Relaxed crystal structures

Nb3P2N2 (P-6m2), relaxed in r2SCAN:
{"group": "P-6m2", "cell": {"a": 3.125, "c": 10.81}, "sites": [["Nb", "1a", 0, 0, 0], ["N", "2h", "1/3", "2/3", 0.1217], ["Nb", "2i", "2/3", "1/3", 0.2508], ["P", "2h", "1/3", "2/3", 0.4016]]}

Nb4O5N3 (Cm), relaxed in r2SCAN:
{"group": "Cm", "cell": {"a": 12.454, "b": 4.05, "c": 6.681, "beta": 106.58}, "sites": [["Nb", "2a", 0.194, 0, 0.283], ["Nb", "2a", 0.7651, 0, 0.6374], ["Nb", "2a", 0.0789, 0, 0.6877], ["Nb", "2a", 0.8707, 0, 0.2293], ["O", "2a", 0.1097, 0, -0.0307], ["O", "2a", 0.8363, 0, 0.9412], ["N", "2a", 0.2299, 0, 0.617], ["N", "2a", 0.7113, 0, 0.2941], ["O", "2a", 0.0307, 0, 0.3354], ["O", "2a", 0.9144, 0, 0.5987], ["N", "2a", 0.3468, 0, 0.2617], ["O", "2a", 0.5976, 0, 0.6628]]}

NaNb3N4 (P63/mmc), relaxed in r2SCAN:
{"group": "P6_3/mmc", "cell": {"a": 3.089, "c": 21.913}, "sites": [["Na", "2a", 0, 0, 0], ["N", "4f", "1/3", "2/3", 0.0781], ["Nb", "4f", "2/3", "1/3", 0.1268], ["N", "4e", 0, 0, 0.1894], ["Nb", "2c", "1/3", "2/3", 0.25]]}

Nb3Ge2N2 (P-6m2), relaxed in r2SCAN:
{"group": "P-6m2", "cell": {"a": 3.007, "c": 12.102}, "sites": [["Nb", "1a", 0, 0, 0], ["N", "2h", "1/3", "2/3", 0.1128], ["Nb", "2i", "2/3", "1/3", 0.2276], ["Ge", "2g", 0, 0, 0.4003]]}

Nb8Ga3N4 (P-6m2), relaxed in r2SCAN:
{"group": "P-6m2", "cell": {"a": 3.072, "c": 26.127}, "sites": [["Ga", "1e", "2/3", "1/3", 0], ["Nb", "2h", "1/3", "2/3", 0.0842], ["N", "2g", 0, 0, 0.1336], ["Nb", "2i", "2/3", "1/3", 0.1816], ["Nb", "2h", "1/3", "2/3", 0.2727], ["N", "2g", 0, 0, 0.3205], ["Nb", "2i", "2/3", "1/3", 0.3694], ["Ga", "2h", "1/3", "2/3", 0.453]]}

Nb8Au3N4 (R3m), relaxed in r2SCAN:
{"group": "R3m", "cell": {"a": 3.157, "c": 75.985}, "sites": [["Au", "3a", 0, 0, 0.6667], ["Nb", "3a", 0, 0, 0.3629], ["Nb", "3a", 0, 0, 0.3039], ["N", "3a", 0, 0, 0.0447], ["N", "3a", 0, 0, 0.9554], ["Nb", "3a", 0, 0, 0.7268], ["Nb", "3a", 0, 0, 0.6067], ["Nb", "3a", 0, 0, 0.4259], ["Nb", "3a", 0, 0, 0.2409], ["N", "3a", 0, 0, 0.108], ["N", "3a", 0, 0, 0.8921], ["Nb", "3a", 0, 0, 0.7898], ["Nb", "3a", 0, 0, 0.5437], ["Au", "3a", 0, 0, 0.4852], ["Au", "3a", 0, 0, 0.1815]]}

Nb8O9N7 (Pmm2), relaxed in r2SCAN:
{"group": "Pmm2", "cell": {"a": 3.818, "b": 8.173, "c": 9.996}, "sites": [["Nb", "1a", 0, 0, 0], ["Nb", "1b", 0, 0.5, 0.0028], ["Nb", "1c", 0.5, 0, 0.2797], ["Nb", "1d", 0.5, 0.5, 0.281], ["Nb", "2g", 0, 0.2599, 0.7767], ["Nb", "2h", 0.5, 0.2494, 0.4951], ["O", "1a", 0, 0, 0.215], ["O", "1a", 0, 0, 0.8038], ["O", "1b", 0, 0.5, 0.2194], ["O", "1c", 0.5, 0, 0.0484], ["O", "1d", 0.5, 0.5, 0.0536], ["O", "2g", 0, 0.2479, 0.5541], ["O", "2h", 0.5, 0.2461, 0.7227], ["N", "1b", 0, 0.5, 0.7991], ["N", "1c", 0.5, 0, 0.472], ["N", "1d", 0.5, 0.5, 0.4741], ["N", "2g", 0, 0.2501, 0.9695], ["N", "2h", 0.5, 0.2498, 0.301]]}

Nb4O5N3 (Pmm2), relaxed in r2SCAN:
{"group": "Pmm2", "cell": {"a": 3.841, "b": 4.072, "c": 9.961}, "sites": [["Nb", "1a", 0, 0, 0], ["Nb", "1b", 0, 0.5, 0.7678], ["Nb", "1c", 0.5, 0, 0.2743], ["Nb", "1d", 0.5, 0.5, 0.4876], ["O", "1a", 0, 0, 0.7921], ["O", "1a", 0, 0, 0.2082], ["O", "1b", 0, 0.5, 0.5477], ["O", "1c", 0.5, 0, 0.0426], ["O", "1d", 0.5, 0.5, 0.717], ["N", "1b", 0, 0.5, 0.9606], ["N", "1c", 0.5, 0, 0.4672], ["N", "1d", 0.5, 0.5, 0.2927]]}

Nb8O9N7 (Pmm2), relaxed in r2SCAN:
{"group": "Pmm2", "cell": {"a": 3.825, "b": 4.078, "c": 19.991}, "sites": [["Nb", "1a", 0, 0, 0], ["O", "1c", 0.5, 0, 0.0208], ["O", "1a", 0, 0, 0.1037], ["Nb", "1c", 0.5, 0, 0.1377], ["N", "1d", 0.5, 0.5, 0.1469], ["N", "1c", 0.5, 0, 0.233], ["Nb", "1d", 0.5, 0.5, 0.2456], ["O", "1b", 0, 0.5, 0.2721], ["O", "1d", 0.5, 0.5, 0.3564], ["Nb", "1b", 0, 0.5, 0.3862], ["N", "1a", 0, 0, 0.3972], ["N", "1b", 0, 0.5, 0.4829], ["Nb", "1a", 0, 0, 0.4944], ["O", "1c", 0.5, 0, 0.5234], ["O", "1a", 0, 0, 0.6075], ["Nb", "1c", 0.5, 0, 0.6351], ["N", "1d", 0.5, 0.5, 0.6472], ["N", "1c", 0.5, 0, 0.7332], ["Nb", "1d", 0.5, 0.5, 0.743], ["O", "1b", 0, 0.5, 0.7749], ["O", "1d", 0.5, 0.5, 0.8594], ["Nb", "1b", 0, 0.5, 0.8838], ["O", "1a", 0, 0, 0.8966], ["N", "1b", 0, 0.5, 0.9801]]}

NbNF (Imma), relaxed in r2SCAN:
{"group": "Imma", "cell": {"a": 4.058, "b": 4.132, "c": 9.915}, "sites": [["Nb", "4e", 0, 0.25, 0.0914], ["N", "4e", 0, 0.25, 0.8969], ["F", "4e", 0, 0.25, 0.3461]]}

Nb8O9N7 (P1), relaxed in r2SCAN:
{"group": "P1", "cell": {"a": 4.976, "b": 10.087, "c": 5.207, "alpha": 90.24, "beta": 100.16, "gamma": 89.71}, "sites": [["Nb", "1a", 0.292, 0.023, 0.213], ["Nb", "1a", 0.2865, 0.527, 0.2024], ["Nb", "1a", 0.7066, 0.2724, 0.2686], ["Nb", "1a", 0.7053, 0.7758, 0.2733], ["Nb", "1a", 0.7063, 0.4805, 0.7777], ["Nb", "1a", 0.7025, 0.978, 0.7738], ["Nb", "1a", 0.2819, 0.2244, 0.7162], ["Nb", "1a", 0.2925, 0.7286, 0.709], ["O", "1a", 0.0589, 0.1675, 0.3359], ["O", "1a", 0.0613, 0.6654, 0.338], ["O", "1a", 0.9364, 0.4158, 0.1473], ["O", "1a", 0.9348, 0.9158, 0.1468], ["O", "1a", 0.9266, 0.3387, 0.6447], ["O", "1a", 0.934, 0.8375, 0.6458], ["O", "1a", 0.0576, 0.0885, 0.8393], ["O", "1a", 0.0587, 0.5894, 0.843], ["O", "1a", 0.4344, 0.3772, 0.4651], ["N", "1a", 0.4399, 0.8781, 0.47], ["N", "1a", 0.5536, 0.1278, 0.0178], ["N", "1a", 0.5539, 0.6291, 0.0132], ["N", "1a", 0.5491, 0.127, 0.5175], ["N", "1a", 0.5539, 0.6201, 0.5108], ["N", "1a", 0.4422, 0.3735, 0.9651], ["N", "1a", 0.4416, 0.8744, 0.9693]]}

Nb8O9N7 (P1), relaxed in r2SCAN:
{"group": "P1", "cell": {"a": 9.961, "b": 5.042, "c": 5.205, "alpha": 90.23, "beta": 100.23, "gamma": 89.66}, "sites": [["Nb", "1a", 0.146, 0.046, 0.213], ["Nb", "1a", 0.6493, 0.0434, 0.2199], ["Nb", "1a", 0.3579, 0.5413, 0.2777], ["Nb", "1a", 0.8544, 0.5446, 0.282], ["Nb", "1a", 0.3578, 0.9556, 0.7867], ["Nb", "1a", 0.853, 0.9487, 0.7824], ["Nb", "1a", 0.1455, 0.442, 0.7239], ["Nb", "1a", 0.6479, 0.4509, 0.7203], ["O", "1a", 0.0332, 0.3227, 0.3504], ["O", "1a", 0.5328, 0.3297, 0.342], ["O", "1a", 0.4706, 0.8301, 0.1569], ["O", "1a", 0.9715, 0.8199, 0.1533], ["O", "1a", 0.4653, 0.6691, 0.6528], ["O", "1a", 0.9711, 0.6722, 0.6537], ["O", "1a", 0.0324, 0.1713, 0.8538], ["O", "1a", 0.5318, 0.1731, 0.8471], ["O", "1a", 0.2207, 0.7478, 0.4742], ["N", "1a", 0.7224, 0.7509, 0.4786], ["N", "1a", 0.2803, 0.2486, 0.0256], ["N", "1a", 0.7796, 0.2525, 0.0243], ["N", "1a", 0.2775, 0.2412, 0.5222], ["N", "1a", 0.7798, 0.2427, 0.5249], ["N", "1a", 0.2261, 0.7399, 0.9748], ["N", "1a", 0.7224, 0.7436, 0.9772]]}
